Relaxed structures from a DFT study of As on In's site near the interface of Al2O3 on In-terminated InAs(001)

They can include metastable forms and reference structures, such as a clean host or a free molecule. Learned potentials proposed many of the starting structures, and made any amorphous part.

A periodic cell (Al62As41H2In47O104, charge +2), relaxed in r2SCAN:
256
Lattice="12.2171 0 0 0 12.2171 0 -0.1269 -0.2775 28.9809" pbc="T T T"
In 2.645 0.151 0.306
In 6.286 8.706 0.493
In 11.898 9.009 0.531
In 6.124 2.979 0.589
In 8.94 6.122 0.577
In 9.199 11.808 0.642
As 1.349 4.166 1.443
As 4.415 7.294 1.654
As 1.437 10.54 1.784
As 10.72 1.322 1.887
As 4.394 1.422 1.852
As 7.398 10.538 2.036
As 7.519 4.556 2.122
As 10.571 7.419 2.149
In 0.055 5.795 3.24
In 2.969 8.923 3.225
In 2.83 2.934 3.308
In 9.13 2.906 3.358
In -0.015 12.013 3.436
In 5.885 6.017 3.493
In 8.983 9.001 3.55
In 5.876 12.094 3.464
As 7.555 1.36 4.876
As 4.42 4.358 4.899
As 10.674 4.422 4.875
As 1.5 7.396 4.852
As 4.387 10.445 4.933
As 1.462 1.339 4.958
As 10.647 10.512 5
As 7.38 7.509 5.107
In 12.074 2.834 6.4
In 6.05 2.9 6.404
In 2.929 5.831 6.432
In 9.105 5.95 6.398
In 9.013 12.016 6.446
In 12.186 8.899 6.454
In 3.026 12.073 6.491
In 5.821 9.028 6.657
As 10.502 1.409 7.929
As 1.427 4.287 7.929
As 7.591 4.424 7.932
As 4.534 1.405 7.985
As 10.603 7.472 8.012
As 7.486 10.523 8.053
As 1.461 10.554 8.093
As 4.292 7.211 8.242
In 12.08 -0.009 9.43
In 0.022 5.927 9.39
In 2.988 2.898 9.534
In 9.108 2.97 9.522
In 6.014 12.119 9.549
In 6.107 5.804 9.597
In 9.035 8.983 9.556
As 2.52 7.32 10.028
As 2.24 9.688 10.304
As 10.53 10.696 10.911
As 1.457 1.39 11.046
As 7.542 1.478 11.065
As 4.6 4.271 11.123
As 10.706 4.451 11.064
As 7.537 7.452 11.109
As 4.395 10.64 11.147
In 0.169 9.563 12.319
In 9.089 -0.025 12.543
In 3.195 6.004 12.502
In 12.159 2.852 12.633
In 9.24 6.042 12.616
In 3.113 0.193 12.748
In 5.913 8.907 12.657
In 6.117 2.882 12.801
As 11.297 7.543 13.521
As 7.621 10.527 13.907
As 1.597 4.395 14.004
As 1.355 11.006 14.115
As 10.619 1.328 14.233
As 7.593 4.589 14.202
As 4.407 7.477 14.269
As 4.782 1.302 14.459
In 9.504 8.965 14.915
H 8.685 7.432 15.267
In 2.933 9.46 15.405
In 0.17 6.015 15.457
In 8.874 2.741 15.574
In 3.394 3.219 15.592
In 6.453 11.601 16.026
In 11.832 11.945 16.028
In 6.194 5.867 16.158
O 10.972 9.966 16.226
O 7.402 1.384 16.269
O 4.746 10.112 16.279
O 4.249 4.908 16.576
O 10.773 5.828 16.6
O 6.628 7.877 16.755
O 1.606 6.637 16.926
O 1.446 -0.02 17.186
Al 5.137 8.683 17.245
O 8.052 10.397 17.211
O 2.465 2.617 17.392
O 7.88 5.37 17.426
O 1.833 9.491 17.399
Al 9.417 6.323 17.478
O 11.616 1.387 17.645
O 9.456 3.111 17.551
Al 3.186 5.934 17.607
O 4.089 7.422 17.731
O 9.374 8.116 17.685
Al 10.701 9.291 17.823
Al 7.677 8.747 17.93
Al 7.28 1.44 18.019
Al 1.123 1.545 17.953
Al 1.283 7.969 18.052
O 6.137 0.104 18.199
Al 1.961 10.993 18.344
O 8.792 0.772 18.645
Al 8.426 4.068 18.627
O 5.926 9.55 18.595
Al 8.697 11.256 18.605
O 10.434 10.793 18.731
Al 10.372 2.071 18.756
O 6.952 2.989 18.791
O 11.911 8.417 18.778
O 2.594 4.868 18.988
O 3.517 11.214 18.955
Al 2.909 3.127 19.064
Al 5.193 11.143 19.054
O 9.511 5.654 19.212
O 5.475 5.143 19.423
O 7.47 7.665 19.429
O 2.074 7.386 19.475
O 1.65 1.978 19.643
O 11.709 3.383 19.626
O 0.839 11.441 19.785
O 8.097 10.135 19.851
Al 6.198 6.543 20.008
O 4.303 2.621 20.063
O 9.339 3.242 20.072
Al 5.838 3.58 20.057
O -0.081 6.048 20.148
Al 11.27 11.521 20.106
Al 10.811 4.794 20.217
O 10.762 0.985 20.314
Al 1.704 5.687 20.369
O 5.154 7.886 20.445
Al 6.533 9.131 20.357
Al 11.598 7.735 20.471
Al 3.416 7.856 20.492
Al 8.893 6.641 20.696
O 9.856 8.12 20.82
O 5.589 10.699 20.805
Al 0.527 2.726 20.954
O 2.943 9.383 21.232
Al 1.625 -0.107 21.301
O 7.335 6.102 21.3
Al 9.937 2.199 21.389
Al 8.962 9.722 21.387
O 10.62 10.532 21.45
O 1.466 4.199 21.483
O 2.996 6.428 21.457
O 3.371 0.007 21.564
O 5.94 1.039 21.644
Al 4.227 1.605 21.604
O 6.682 3.568 21.61
O 10.015 5.525 21.668
O 0.257 8.201 21.886
O 0.968 1.317 22.031
O 7.371 8.821 21.995
Al 4.075 10.563 21.958
O 11.296 2.838 22.31
O 8.295 11.202 22.27
Al 6.584 11.702 22.283
Al 1.603 9.29 22.439
O 0.847 10.908 22.361
O 8.734 1.697 22.513
Al 6.997 2.147 22.632
Al 7.007 5.152 22.746
O 3.834 2.644 22.91
Al 3.931 6.383 22.927
O 5.197 5.15 22.97
Al 11.437 10.787 23.029
O 4.772 7.881 23.171
O 5.36 10.866 23.196
Al 1.328 4.572 23.255
O -0.032 5.64 23.383
Al 6.48 8.139 23.428
Al 8.946 0.151 23.509
O 10.842 0.231 23.452
Al -0.025 1.614 23.499
O 8.464 4.43 23.486
Al 10.269 5.234 23.473
O 3 10.379 23.59
Al -0.038 7.476 23.733
O 7.107 0.521 23.813
O 1.746 8.21 23.795
Al 4.737 3.715 23.899
O 2.716 5.515 23.992
O 7.148 6.6 24.02
O 11.506 9.396 24.102
O 6.333 2.864 24.181
O 0.937 3.116 24.188
O 10.34 6.888 24.216
Al 4.246 11.291 24.452
O 4.491 0.673 25.043
Al 2.656 9.149 25.02
O 6.532 9.058 25.007
O 8.914 11.282 24.966
O 0.703 0.842 25.14
Al 8.326 3.628 25.073
O 10.094 4.105 25.18
Al 6.459 1.264 25.35
O 4.473 4.543 25.52
O 0.285 7.511 25.635
Al 7.448 10.446 25.577
Al 3.296 5.907 25.667
O 3.538 7.705 25.741
Al 1.284 2.438 25.787
Al 7.284 6.399 25.811
Al 11.963 9.29 25.849
O 4.181 10.132 25.789
O 8.161 1.996 25.857
Al 10.424 6.95 25.97
O 1.421 10.114 25.976
O 7.247 4.61 26.146
Al 5.157 8.407 26.213
O 6.421 11.727 26.255
O 11.378 10.947 26.355
Al 0.698 11.764 26.362
O 8.734 7.093 26.501
Al 4.066 1.398 26.6
O 2.752 2.426 26.625
O 5.844 6.872 26.647
Al 9.695 11.131 26.583
O 5.614 2.251 26.698
Al 10.895 4.008 26.735
Al 5.635 4.054 26.753
O 0.163 3.097 26.945
O 10.683 8.491 26.87
O 2.218 5.633 27.035
O 11.336 5.702 26.971
O 8.378 9.96 26.977
Al 0.686 6.584 27.126
Al 5.064 10.973 27.126
Al 8.702 1.78 27.572
O 3.99 -0.017 27.72
O 9.485 0.202 27.711
O 10.041 2.901 27.837
Al 9.077 8.552 27.758
O 5.445 9.396 27.759
O 0.948 0.354 27.947
H 9.126 5.017 28.114
O 4.975 4.247 28.386
O 0.856 7.538 28.528
In 11.895 2.033 28.739
O 7.534 1.615 28.827
In 3.112 5.158 28.974
O 8.017 7.727 28.954
O 10.009 9.741 28.95

A periodic cell (Al62As41H2In47O104, charge +2), relaxed in r2SCAN:
256
Lattice="12.2171 0 0 0 12.2171 0 -0.1269 -0.2775 28.9809" pbc="T T T"
In 2.645 0.163 0.299
In 8.923 6.101 0.52
In 6.261 8.676 0.46
In 11.908 9.021 0.483
In 6.135 2.967 0.554
In 9.168 11.834 0.608
As 1.338 4.134 1.412
As 4.397 7.266 1.625
As 4.39 1.452 1.825
As 1.422 10.558 1.763
As 10.695 1.329 1.871
As 7.354 10.555 1.954
As 7.525 4.535 2.097
As 10.59 7.384 2.056
In 0.023 5.747 3.19
In 2.962 8.925 3.167
In 2.809 2.927 3.293
In 9.119 2.895 3.366
In 8.966 8.982 3.375
In 12.171 12.022 3.412
In 5.891 12.134 3.405
In 5.857 5.968 3.452
As 1.454 7.386 4.747
As 4.417 10.474 4.818
As 1.443 1.337 4.943
As 7.535 1.372 4.894
As 4.392 4.33 4.9
As 10.669 4.396 4.888
As 10.531 10.515 4.871
As 7.42 7.492 4.954
In 12.081 8.912 6.249
In 9.022 5.912 6.34
In 12.102 2.838 6.433
In 5.993 2.862 6.442
In 2.949 5.928 6.353
In 5.952 9.084 6.447
In 3.009 12.01 6.412
In 9.03 12.035 6.439
As 1.469 4.38 7.936
As 4.392 7.491 7.946
As 10.527 7.48 7.902
As 1.427 10.389 7.85
As 4.466 1.324 8.009
As 10.589 1.328 7.968
As 7.497 4.445 7.954
As 7.501 10.522 8.024
As 2.221 8.269 8.874
In 11.798 5.618 9.207
In 8.967 2.815 9.478
In 2.958 2.893 9.544
In 9.036 8.977 9.542
In -0.04 12.024 9.458
In 6.004 5.971 9.571
In 5.89 11.941 9.57
As 1.493 1.317 11.044
As 10.625 10.567 10.957
As 7.435 1.345 11.065
As 10.549 4.269 11.081
As 4.512 4.408 11.082
As 7.548 7.47 11.123
As 2.725 8.665 11.174
As 4.417 10.479 11.408
In 0.341 9.373 12.294
In 9.142 -0.068 12.512
In -0.03 2.798 12.62
In 9.215 5.996 12.611
In 6.071 2.927 12.736
In 3.226 6.078 12.668
In 3.088 0.133 12.828
In 6.069 8.927 12.817
As 11.292 7.457 13.528
As 1.597 4.381 14.017
As 7.767 10.518 14.005
As 1.312 10.943 14.147
As 10.627 1.319 14.231
As 7.567 4.574 14.198
As 4.798 1.323 14.438
As 4.522 7.486 14.404
In 9.584 8.891 14.957
H 8.74 7.367 15.359
In 0.171 5.984 15.491
In 2.964 9.484 15.452
In 8.868 2.733 15.565
In 3.413 3.217 15.609
In 11.841 11.936 16.041
In 6.495 11.598 16.058
In 6.192 5.894 16.171
O 7.406 1.384 16.284
O 11.015 9.943 16.259
O 4.779 10.142 16.32
O 4.248 4.905 16.598
O 10.814 5.843 16.686
O 6.662 7.905 16.791
O 1.628 6.655 16.927
O 1.451 -0.017 17.206
O 8.061 10.425 17.248
Al 5.16 8.69 17.272
O 2.468 2.619 17.399
O 7.884 5.382 17.415
O 1.864 9.498 17.433
O 9.452 3.115 17.544
Al 9.41 6.351 17.477
O 11.618 1.395 17.646
Al 3.199 5.945 17.628
O 9.386 8.14 17.726
O 4.121 7.423 17.777
Al 10.715 9.306 17.859
Al 7.288 1.458 18.035
Al 1.125 1.551 17.96
Al 7.695 8.779 17.973
Al 1.286 7.977 18.062
O 6.149 0.122 18.226
Al 1.972 11.006 18.37
Al 8.431 4.086 18.62
O 5.933 9.564 18.626
Al 8.708 11.28 18.637
O 8.799 0.794 18.668
Al 10.375 2.085 18.757
O 6.955 3.01 18.794
O 11.927 8.437 18.806
O 10.444 10.815 18.75
O 2.593 4.873 18.997
O 3.526 11.24 18.98
Al 2.911 3.134 19.07
Al 5.202 11.159 19.07
O 9.496 5.666 19.215
O 5.474 5.158 19.434
O 2.078 7.385 19.479
O 7.476 7.675 19.456
O 1.651 1.988 19.65
O 11.711 3.396 19.626
O 0.847 11.452 19.805
O 8.107 10.137 19.864
Al 6.197 6.556 20.023
O 4.306 2.631 20.066
O 9.344 3.256 20.07
Al 5.84 3.594 20.061
Al 11.28 11.538 20.127
Al 10.806 4.807 20.212
O -0.081 6.057 20.154
O 10.774 1.003 20.323
Al 1.705 5.694 20.375
Al 6.536 9.142 20.38
Al 11.6 7.74 20.485
Al 3.42 7.864 20.491
O 5.16 7.898 20.473
Al 8.888 6.655 20.699
O 9.86 8.13 20.836
O 5.596 10.712 20.823
Al 0.526 2.736 20.956
O 2.946 9.39 21.235
Al 1.63 -0.097 21.32
O 7.335 6.112 21.313
Al 9.94 2.217 21.39
Al 8.969 9.729 21.402
O 1.467 4.207 21.488
O 2.998 6.438 21.462
O 10.625 10.544 21.465
O 3.375 0.017 21.581
O 5.941 1.05 21.648
Al 4.229 1.615 21.607
O 6.683 3.578 21.614
O 10.015 5.536 21.668
O 0.261 8.208 21.897
O 0.968 1.329 22.038
O 7.378 8.833 22.014
Al 4.079 10.57 21.965
O 11.297 2.852 22.316
O 8.296 11.217 22.267
Al 6.583 11.713 22.288
Al 1.609 9.299 22.447
O 0.85 10.917 22.376
O 8.736 1.709 22.512
Al 6.999 2.157 22.634
Al 7.008 5.158 22.753
O 3.83 2.655 22.911
Al 3.933 6.394 22.93
O 5.198 5.161 22.971
Al 11.44 10.798 23.044
O 4.773 7.889 23.192
O 5.364 10.876 23.206
Al 1.327 4.58 23.256
O -0.033 5.649 23.385
Al 6.484 8.145 23.438
Al 8.948 0.165 23.505
O 10.844 0.244 23.461
Al -0.025 1.628 23.503
O 8.468 4.436 23.485
Al 10.271 5.245 23.471
O 3.002 10.386 23.591
Al -0.039 7.484 23.733
O 7.11 0.534 23.814
O 1.748 8.219 23.805
Al 4.736 3.725 23.897
O 2.715 5.523 23.99
O 7.151 6.606 24.028
O 11.505 9.401 24.109
O 6.33 2.873 24.182
O 0.938 3.127 24.194
O 10.339 6.897 24.22
Al 4.243 11.305 24.453
O 4.492 0.687 25.044
O 6.537 9.063 25.014
Al 2.664 9.156 25.024
O 8.914 11.287 24.955
O 0.713 0.85 25.139
Al 8.332 3.641 25.073
O 10.097 4.119 25.184
Al 6.46 1.274 25.348
O 4.473 4.552 25.517
O 0.277 7.509 25.633
Al 7.45 10.455 25.576
Al 3.293 5.912 25.663
O 3.539 7.708 25.748
Al 1.286 2.447 25.79
Al 7.292 6.412 25.816
O 4.18 10.142 25.785
O 8.164 2.008 25.853
Al 11.971 9.293 25.852
Al 10.432 6.962 25.975
O 1.427 10.118 25.979
O 7.248 4.621 26.139
Al 5.159 8.412 26.208
O 11.386 10.95 26.348
O 6.423 11.735 26.252
Al 0.703 11.77 26.358
O 8.741 7.113 26.502
Al 4.067 1.41 26.603
O 2.753 2.438 26.634
Al 9.704 11.143 26.564
O 5.618 2.261 26.704
Al 10.894 4.02 26.74
Al 5.638 4.067 26.746
O 5.853 6.883 26.659
O 0.157 3.099 26.942
O 10.697 8.498 26.89
O 2.21 5.622 27.022
O 11.333 5.712 26.991
O 8.39 9.976 26.973
Al 0.691 6.587 27.122
Al 5.064 10.98 27.122
Al 8.713 1.786 27.561
O 3.99 -0.009 27.714
O 9.517 0.22 27.686
O 5.439 9.401 27.747
O 10.036 2.918 27.844
Al 9.08 8.568 27.767
O 0.948 0.361 27.941
H 9.02 4.994 28.042
O 4.982 4.255 28.378
O 0.895 7.562 28.503
In 11.888 2.029 28.733
O 7.542 1.573 28.812
In 3.103 5.134 28.954
O 8.013 7.731 28.953
O 9.998 9.75 28.966

A periodic cell (Al62As41H2In47O104, charge +1, net moment 1 μB), relaxed in r2SCAN:
256
Lattice="12.2171 0 0 0 12.2171 0 -0.1269 -0.2775 28.9809" pbc="T T T"
In 3.28 5.474 0.014
In 2.669 0.208 0.326
In 6.313 8.751 0.517
In 11.95 9.066 0.526
In 6.162 3.022 0.614
In 8.952 6.138 0.595
In 9.232 11.838 0.642
As 1.373 4.218 1.434
As 4.438 7.342 1.663
As 1.459 10.611 1.802
As 10.727 1.371 1.886
As 4.403 1.519 1.868
As 7.418 10.609 2.018
As 10.636 7.445 2.098
As 7.533 4.594 2.157
In 3.019 9.01 3.238
In 2.873 3.071 3.34
In 0.073 5.825 3.264
In 9.159 2.957 3.401
In 5.907 -0.031 3.452
In 5.896 6.068 3.521
In 9.079 9.076 3.461
In 0.016 12.107 3.46
As 1.499 7.477 4.815
As 7.561 1.444 4.91
As 1.469 1.496 4.942
As 10.702 4.459 4.923
As 4.448 10.542 4.9
As 4.393 4.511 5.006
As 7.531 7.562 4.969
As 10.662 10.588 4.973
In 6.018 2.969 6.448
In 9.114 6.006 6.418
In 12.153 8.927 6.427
In 2.969 12.147 6.423
In 12.152 2.959 6.514
In 2.9 6.063 6.546
In 6.042 9.094 6.477
In 9.08 12.117 6.456
As 4.521 1.418 7.997
As 10.607 1.419 7.992
As 7.525 4.538 7.965
As 10.626 7.467 8.032
As 1.473 10.548 7.974
As 7.55 10.627 8.02
As 1.405 4.513 8.063
As 4.495 7.603 8.085
As 3.763 9.899 8.747
In 3.017 3.005 9.498
In 9.082 3.009 9.474
In 9.072 9.049 9.492
In 12.129 12.103 9.525
In 6.062 -0.051 9.6
In 6.036 5.987 9.646
In -0.026 6.05 9.698
As 1.71 7.692 10.78
As 1.443 1.463 10.993
As 10.593 10.589 11.013
As 7.568 1.549 11.066
As 10.6 4.425 11.107
As 4.476 4.468 11.146
As 7.589 7.529 11.119
As 4.45 10.564 11.056
In 0.137 9.102 12.31
In 9.104 -0.025 12.499
In 2.865 6.112 12.528
In 2.918 0 12.587
In 12.095 2.835 12.623
In 6.031 2.972 12.702
In 9.129 5.989 12.657
In 5.877 8.866 12.65
As 10.976 7.482 13.839
As 7.382 10.735 13.861
As 1.5 4.358 14.049
As 1.261 10.781 14.021
As 4.54 1.347 14.244
As 10.598 1.303 14.25
As 7.497 4.568 14.239
As 4.4 7.388 14.268
H 8.911 7.675 15.115
In 9.078 9.434 15.278
In 2.93 9.368 15.356
In 0.093 5.926 15.533
In 8.846 2.745 15.555
In 3.287 3.214 15.584
In 6.013 11.927 15.806
In 11.901 11.904 15.953
O 7.305 1.454 16.228
In 6.125 5.836 16.195
O 10.956 9.97 16.243
O 4.701 10.12 16.268
O 4.208 4.831 16.604
O 10.743 5.591 16.708
O 6.712 7.861 16.703
O 1.601 6.594 16.939
O 1.461 -0.054 17.174
Al 5.195 8.667 17.157
O 8.235 10.212 17.193
O 2.46 2.558 17.41
O 1.827 9.448 17.387
O 7.849 5.317 17.475
Al 9.418 6.211 17.539
O 9.408 3.032 17.556
Al 3.187 5.911 17.621
O 4.197 7.345 17.641
O 11.617 1.348 17.658
O 9.426 7.994 17.707
Al 10.719 9.23 17.826
Al 7.271 1.384 17.974
Al 1.115 1.495 17.967
Al 7.719 8.645 17.967
O 6.09 0.063 18.086
Al 1.295 7.933 18.051
Al 1.971 10.949 18.322
O 8.774 0.685 18.587
Al 8.399 3.988 18.649
O 5.972 9.502 18.552
Al 8.745 11.175 18.571
Al 10.357 2.013 18.746
O 6.934 2.904 18.815
O 11.935 8.373 18.792
O 10.466 10.718 18.762
O 3.526 11.153 18.948
O 2.597 4.823 19
Al 5.205 11.084 18.985
Al 2.909 3.084 19.065
O 9.497 5.586 19.263
O 5.479 5.098 19.445
O 2.154 7.334 19.43
O 7.481 7.608 19.447
O 1.65 1.937 19.661
O 11.71 3.351 19.65
O 8.106 10.09 19.834
O 0.854 11.416 19.775
Al 6.201 6.499 20.024
O 4.296 2.585 20.072
O 9.326 3.16 20.069
Al 5.835 3.53 20.068
Al 11.288 11.475 20.115
Al 10.832 4.766 20.234
O -0.061 6.027 20.157
O 10.746 0.93 20.308
Al 6.537 9.103 20.343
Al 1.723 5.65 20.373
O 5.162 7.858 20.426
Al 11.602 7.708 20.485
Al 3.429 7.831 20.514
Al 8.899 6.593 20.725
O 9.859 8.078 20.833
O 5.597 10.675 20.762
Al 0.536 2.701 20.969
O 2.948 9.361 21.225
Al 1.631 -0.117 21.284
O 7.336 6.077 21.327
Al 9.947 2.152 21.39
Al 8.966 9.694 21.383
O 3.376 -0.012 21.55
O 1.473 4.176 21.496
O 2.991 6.407 21.472
O 10.627 10.492 21.459
O 5.946 1.018 21.644
Al 4.23 1.58 21.611
O 6.688 3.544 21.617
O 10.033 5.485 21.689
O 0.277 8.186 21.883
Al 4.085 10.551 21.922
O 0.979 1.294 22.042
O 7.372 8.802 21.987
O 11.301 2.8 22.312
O 0.852 10.896 22.346
O 8.304 11.181 22.259
Al 6.596 11.683 22.272
Al 1.619 9.284 22.447
O 8.742 1.671 22.523
Al 7.007 2.123 22.636
Al 7.005 5.122 22.765
O 3.831 2.621 22.914
Al 3.934 6.36 22.94
O 5.195 5.123 22.976
Al 11.447 10.769 23.03
O 4.783 7.856 23.149
O 5.362 10.844 23.165
Al 1.336 4.558 23.265
O 10.849 0.207 23.449
O -0.021 5.629 23.393
Al 6.488 8.118 23.425
Al 8.953 0.124 23.513
Al -0.018 1.591 23.507
O 8.47 4.408 23.495
Al 10.284 5.218 23.493
O 3.004 10.362 23.576
Al -0.024 7.467 23.739
O 7.113 0.489 23.812
O 1.762 8.195 23.795
Al 4.736 3.687 23.908
O 2.721 5.498 24.006
O 7.153 6.581 24.026
O 11.527 9.381 24.1
O 6.33 2.835 24.175
O 0.938 3.102 24.189
O 10.347 6.88 24.217
Al 4.256 11.271 24.433
O 4.498 0.648 25.033
O 6.538 9.049 24.996
Al 2.667 9.139 25.022
O 8.929 11.256 24.968
O 0.704 0.834 25.142
Al 8.352 3.62 25.084
O 10.118 4.113 25.181
Al 6.472 1.248 25.346
O 4.486 4.529 25.521
O 0.293 7.506 25.627
Al 7.457 10.433 25.579
Al 3.314 5.895 25.679
O 3.555 7.696 25.731
O 8.18 1.985 25.843
Al 1.29 2.429 25.788
Al 7.296 6.384 25.817
O 4.19 10.122 25.778
Al 11.978 9.287 25.851
Al 10.432 6.95 25.972
O 1.435 10.113 25.969
O 7.261 4.594 26.144
Al 5.17 8.396 26.216
O 6.43 11.716 26.25
O 11.393 10.944 26.354
Al 0.71 11.763 26.373
O 8.743 7.079 26.508
Al 4.079 1.383 26.592
O 2.772 2.416 26.598
O 5.849 6.856 26.637
Al 9.707 11.108 26.599
O 5.623 2.238 26.682
Al 10.92 4.02 26.741
Al 5.648 4.038 26.754
O 10.681 8.499 26.848
O 0.189 3.114 26.946
O 2.234 5.641 27.045
O 11.354 5.714 26.983
O 8.377 9.948 26.981
Al 0.708 6.6 27.126
Al 5.07 10.965 27.121
Al 8.722 1.785 27.564
O 4.003 -0.022 27.721
O 9.487 0.202 27.695
O 5.457 9.389 27.749
O 10.062 2.904 27.82
Al 9.095 8.555 27.768
O 0.969 0.373 27.943
H 9.121 5.013 28.134
O 4.997 4.258 28.381
O 0.896 7.632 28.465
O 7.543 1.652 28.806
In 11.931 2.067 28.759
O 10.044 9.774 28.921
O 8.034 7.744 28.964
